Relaxed surfaces of MgAl2Po4 (I-4)

Miller indices refer to the conventional cell with roughly a = 6.4 Å, c = 12.1 Å. A slab's termination, or an adsorbate's site, needn't be the most stable one. Unless it was free, the lattice is the bulk crystal's, which may come from another functional.

A (100) slab (8 Al, 4 Mg and 16 Po atoms), relaxed in r2SCAN+rVV10:
28
Lattice="6.3376 0 0 0 12.1628 0 0 0 27.322" pbc="T T F"
Po 1.319 7.486 6.971
Po 4.81 10.706 7.216
Al 0.036 9.032 8.652
Mg 2.763 6.634 9.135
Al 3.561 11.671 9.278
Po 4.727 1.738 10.253
Po 1.452 4.404 10.434
Po 1.623 10.401 10.547
Po 4.82 7.852 10.664
Al 6.312 6.051 12.05
Mg 6.324 0.074 12.051
Al 3.155 3.057 12.105
Po 1.605 7.74 13.488
Po 4.592 10.494 13.613
Po 4.914 4.412 13.709
Po 1.564 1.659 13.834
Al 0.014 9.139 15.217
Mg 3.182 6.155 15.271
Al 3.195 12.133 15.272
Po 4.687 1.771 16.658
Po 1.546 4.32 16.775
Po 1.717 10.485 16.888
Po 4.779 7.82 17.069
Al 5.945 5.59 18.044
Mg 0.406 0.553 18.187
Al 3.133 2.95 18.67
Po 4.696 4.624 20.106
Po 1.85 1.404 20.351

A (211) slab (8 Al, 4 Mg and 16 Po atoms), relaxed in r2SCAN+rVV10 with the first 10 atoms held:
28
Lattice="7.5542 0 0 -0.4213 11.7141 0 0 0 25.1839" pbc="T T F"
Po 6.331 3.336 10.862
Al 7.133 10 11.3
Po 4.506 10.62 11.703
Al 6.014 5.809 11.991
Po 3.513 6.795 12.503
Mg 4.896 1.619 12.681
Po 2.154 2.486 12.894
Po 1.014 10.002 13.622
Al 2.237 4.952 14.061
Po 7.164 5.573 14.463
Po 4.772 0.779 7.547
Po 3.513 8.524 7.859
Po 2.21 4.173 8.402
Mg 5.86 10.029 8.598
Al 4.36 2.965 9.073
Al 3.057 10.78 9.237
Po 0.965 0.043 9.482
Mg 2.558 6.596 9.813
Po 7.222 7.51 10.134
Al 1.136 0.756 14.779
Po 6.167 1.761 15.329
Mg -0.247 8.265 15.608
Po 4.498 9.01 15.631
Al 4.067 11.557 16.18
Po 3.452 4.815 16.465
Al 2.799 7.317 16.964
Po 2.281 0.775 17.21
Po 0.769 8.233 18.22

A (001) slab (12 Al, 6 Mg and 24 Po atoms), relaxed in r2SCAN+rVV10 with the first 24 atoms held:
42
Lattice="8.9628 0 0 0 8.9628 0 0 0 32.5641" pbc="T T F"
Po 2.144 0.135 11.884
Po 2.337 4.347 11.884
Po 6.626 4.616 11.884
Po 6.819 8.828 11.884
Al 6.722 2.241 13.241
Al 2.241 6.722 13.241
Po 4.347 2.144 14.599
Po 0.135 2.337 14.599
Po 8.828 6.626 14.599
Po 4.616 6.819 14.599
Mg 0 0 16.282
Al 4.481 0 16.282
Al 0 4.481 16.282
Mg 4.481 4.481 16.282
Po 6.626 0.135 17.966
Po 6.819 4.347 17.966
Po 2.144 4.616 17.966
Po 2.337 8.828 17.966
Al 2.241 2.241 19.323
Al 6.722 6.722 19.323
Po 8.828 2.144 20.68
Po 4.616 2.337 20.68
Po 4.347 6.626 20.68
Po 0.135 6.819 20.68
Po 0.015 2.055 8.355
Po 4.467 2.426 8.355
Po 4.437 6.672 8.551
Po 0.044 6.772 8.551
Al 6.722 6.722 9.87
Al 0.086 0.115 10.112
Mg 4.39 0.241 10.097
Mg 0.091 4.24 10.097
Al 4.395 4.366 10.112
Mg 0.242 4.572 22.468
Al 4.365 4.567 22.453
Al 0.117 8.878 22.453
Mg 4.24 8.872 22.468
Al 6.722 2.241 22.693
Po 6.671 4.525 24.013
Po 6.773 8.919 24.013
Po 2.425 4.495 24.21
Po 2.056 8.949 24.21

A (211) slab (12 Al, 6 Mg and 24 Po atoms), relaxed in r2SCAN+rVV10 with the first 17 atoms held:
42
Lattice="7.5542 0 0 -0.4213 11.7141 0 0 0 30.7045" pbc="T T F"
Po 3.513 6.795 12.503
Mg 4.896 1.619 12.681
Po 2.154 2.486 12.894
Po 1.014 10.002 13.622
Al 2.237 4.952 14.061
Po 7.164 5.573 14.463
Al 1.119 0.762 14.751
Po 6.171 1.747 15.264
Mg 7.133 8.285 15.441
Po 4.391 9.152 15.654
Po 3.672 4.954 16.383
Al 4.474 11.618 16.821
Po 2.268 0.525 17.224
Al 3.356 7.428 17.511
Po 0.854 8.414 18.024
Mg 2.237 3.238 18.201
Po 7.05 4.105 18.415
Po 4.686 0.781 7.531
Po 3.447 8.512 7.837
Po 2.146 4.176 8.449
Mg 5.746 10.041 8.699
Al 4.316 2.971 9.064
Al 2.924 10.78 9.166
Po 0.856 0.043 9.547
Mg 2.499 6.618 9.817
Po 7.184 7.555 10.201
Po 6.341 3.352 10.791
Al 7.041 10.025 11.429
Po 4.334 10.599 11.65
Al 5.994 5.806 12.003
Po 5.885 11.623 19.141
Al 7.182 6.549 19.642
Po 4.527 7.193 19.967
Al 6.027 2.375 20.297
Po 3.507 3.39 20.845
Mg 4.643 9.872 21.121
Po 1.837 10.637 21.132
Al 1.827 1.47 21.689
Po 0.822 6.449 22.043
Al 0.144 8.959 22.487
Po 7.176 2.4 22.726
Po 5.657 9.86 23.736

A (100) slab (12 Al, 6 Mg and 24 Po atoms), relaxed in r2SCAN+rVV10 with the first 12 atoms held:
42
Lattice="6.3376 0 0 0 12.1628 0 0 0 33.6596" pbc="T T F"
Po 1.558 1.684 13.824
Al 3.169 0 15.245
Mg 3.169 6.081 15.245
Al 0 9.122 15.245
Po 4.78 1.684 16.666
Po 1.421 4.398 16.803
Po 1.748 10.479 16.857
Po 4.726 7.765 16.993
Mg 0 0 18.414
Al 3.169 3.041 18.414
Al 0 6.081 18.414
Po 1.611 7.765 19.835
Po 1.312 7.484 6.974
Po 4.801 10.686 7.216
Al 0.028 9.021 8.662
Mg 2.762 6.637 9.134
Al 3.55 11.65 9.276
Po 4.723 1.717 10.24
Po 1.445 4.405 10.422
Po 1.616 10.388 10.561
Po 4.812 7.847 10.677
Mg 6.318 0.066 12.056
Al 3.155 3.051 12.077
Al 6.314 6.049 12.054
Po 1.597 7.729 13.501
Po 4.592 10.498 13.627
Po 4.915 4.379 13.69
Po 4.915 4.416 20.032
Po 4.592 10.46 19.97
Po 1.572 1.648 20.158
Mg 3.189 6.148 21.604
Al 0.014 9.133 21.583
Al 3.192 12.131 21.605
Po 4.695 1.765 22.982
Po 1.553 4.307 23.099
Po 1.723 10.487 23.238
Po 4.784 7.799 23.42
Al 5.957 5.569 24.383
Mg 0.406 0.555 24.526
Al 3.141 2.94 24.998
Po 4.705 4.605 26.444
Po 1.856 1.403 26.686
